Relaxed structures: R-3m Ba3Nb2O8(01-12) on P213 ZrOS(110)

1 cell of Ba3Nb2O8(01-12) on 1 of ZrOS(110), with [2-1-10] along [001]; the film is strained by +2.0% and −5.0% in the plane and +0.8% along its normal. The learned potential PET-MAD placed the film on the substrate, for up to three pairs of terminations. DFT then relaxed up to 6 Å on each side of the interface, with the rest of the substrate held and the rest of the film rigid, and the same atoms of each slab alone.

The interface (12 Ba, 8 Nb, 52 O, 20 S and 20 Zr atoms), relaxed in r2SCAN+rVV10:
112
Lattice="5.708 0 0 0 8.0724 0 0 0 53.76" pbc="T T F"
S 5.125 6.307 7.239
S 0.274 2.587 7.732
O 2.346 5.165 8.01
Zr 4.727 0.52 8.257
O 3.213 1.991 8.55
Zr 3.85 4.045 8.57
Zr 1.07 5.971 9.281
O 0.639 8.054 9.279
O 5.167 4.804 9.947
Zr 1.822 1.511 9.985
S 3.314 7.425 10.036
S 2.386 4.021 10.679
S 5.21 2.026 11.286
O 2.308 1.268 12
Zr 4.704 4.633 11.993
S 0.479 6.715 11.996
Zr 3.876 0 12.569
O 3.394 6.054 12.761
O 0.54 4.036 13.251
Zr 1.022 2.018 13.443
O 5.168 0.764 14.015
S 3.327 3.367 14.015
Zr 1.832 5.482 14.015
S 2.381 0 14.684
S 5.235 6.054 15.364
Zr 4.686 0.572 16.033
S 0.473 2.687 16.033
O 2.314 5.291 16.033
Zr 3.876 4.036 16.605
O 3.394 2.018 16.797
O 0.54 0 17.287
Zr 1.022 6.054 17.479
Zr 1.832 1.446 18.051
O 5.168 4.8 18.051
S 3.327 7.404 18.051
S 2.381 4.036 18.72
S 5.235 2.018 19.401
O 2.314 1.254 20.069
Zr 4.686 4.609 20.069
S 0.473 6.723 20.069
Zr 3.876 0 20.642
O 3.394 6.054 20.833
O 0.54 4.036 21.324
Zr 1.025 2.022 21.499
O 5.165 0.77 22.074
S 3.326 3.37 22.086
Zr 1.835 5.484 22.101
S 2.374 0.006 22.776
S 5.242 6.077 23.406
Zr 4.701 0.535 24.089
S 0.498 2.659 24.077
O 2.321 5.311 24.128
Zr 3.898 4.051 24.686
O 3.49 2.002 24.886
O 0.455 0.005 25.46
Zr 1.011 6.012 25.581
Zr 1.825 1.475 25.994
O 5.159 4.814 26.02
S 3.291 7.525 26.268
S 2.284 3.866 26.748
O 0.916 6.357 27.747
O 1.259 1.29 28.051
Ba 4.233 5.459 28.338
Nb 1.386 7.701 28.918
O 2.959 7.461 29.856
O 5.662 4.087 29.978
Ba 4.323 1.783 30.071
O 3.006 4.09 30.238
O 0.118 7.659 30.243
Nb 1.391 3.984 31.093
O 1.231 2.377 31.985
Ba 4.219 6.002 31.971
O 1.313 5.425 32.264
O 4.13 0.701 32.536
Ba 1.322 0.009 32.896
O 4.147 3.759 33.254
Nb 4.169 2.025 33.875
O 2.703 6.55 34.617
O 5.632 6.55 34.614
Ba 1.315 4.184 34.784
O 2.704 1.82 34.963
O 5.633 1.823 34.963
Nb 4.169 6.35 35.705
O 4.17 4.657 36.454
Ba 1.316 0.278 36.695
O 4.165 7.695 36.983
O 1.317 3.004 37.309
Ba 4.169 2.35 37.599
O 1.311 6.049 37.851
Nb 1.315 4.349 38.587
O 2.778 0.801 39.327
O 5.557 0.8 39.33
Ba 4.168 6.508 39.496
O 2.779 4.146 39.675
O 5.558 4.143 39.675
Nb 1.315 0.601 40.418
O 1.328 6.971 41.119
Ba 4.167 2.593 41.36
O 1.239 1.946 41.721
O 4.318 5.367 42.032
Ba 1.352 4.703 42.339
O 4.049 0.265 42.518
Nb 4.22 6.684 43.334
O 3.063 3.209 43.766
Ba 1.55 0.814 44.135
O 2.675 6.365 44.282
O 0.036 6.556 44.365
O 0.265 3.114 44.777
Nb 4.146 2.91 45.246
O 3.658 1.211 45.689
Ba 1.351 5.085 46.068
O 3.726 4.165 46.529

The strained slab of R-3m Ba3Nb2O8(01-12) alone (12 Ba, 8 Nb and 32 O atoms), relaxed in r2SCAN+rVV10:
52
Lattice="5.708 0 0 0 8.0724 0 0 0 32" pbc="T T F"
O 1.793 6.582 6.61
Ba 4.144 5.61 7.061
O 1.774 1.445 7.479
Nb 1.339 7.803 7.912
O 5.221 7.576 8.372
O 5.448 4.156 8.783
O 2.812 4.354 8.857
Ba 3.933 1.816 9.027
O 2.42 7.511 9.389
Nb 1.27 4.035 9.806
O 1.453 2.395 10.646
Ba 4.137 6.002 10.804
O 1.179 5.358 11.1
O 4.251 0.684 11.433
Ba 1.327 0.045 11.794
O 4.17 3.737 12.041
Nb 4.178 2.033 12.732
O 2.712 6.558 13.475
O 5.641 6.558 13.472
Ba 1.324 4.192 13.641
O 2.713 1.828 13.82
O 5.642 1.831 13.82
Nb 4.178 6.358 14.562
O 4.179 4.665 15.311
Ba 1.326 0.286 15.552
O 4.175 7.703 15.839
O 1.326 3.012 16.166
Ba 4.179 2.358 16.456
O 1.32 6.057 16.708
Nb 1.324 4.357 17.444
O 2.787 0.809 18.184
O 5.566 0.809 18.187
Ba 4.178 6.516 18.353
O 2.788 4.154 18.532
O 5.567 4.151 18.532
Nb 1.324 0.609 19.275
O 1.337 6.979 19.976
Ba 4.176 2.601 20.217
O 1.248 1.954 20.578
O 4.327 5.375 20.889
Ba 1.361 4.711 21.196
O 4.058 0.273 21.375
Nb 4.229 6.692 22.192
O 3.072 3.217 22.623
Ba 1.559 0.822 22.991
O 2.685 6.373 23.139
O 0.045 6.564 23.222
O 0.274 3.122 23.634
Nb 4.155 2.918 24.103
O 3.667 1.219 24.546
Ba 1.36 5.093 24.925
O 3.735 4.173 25.386
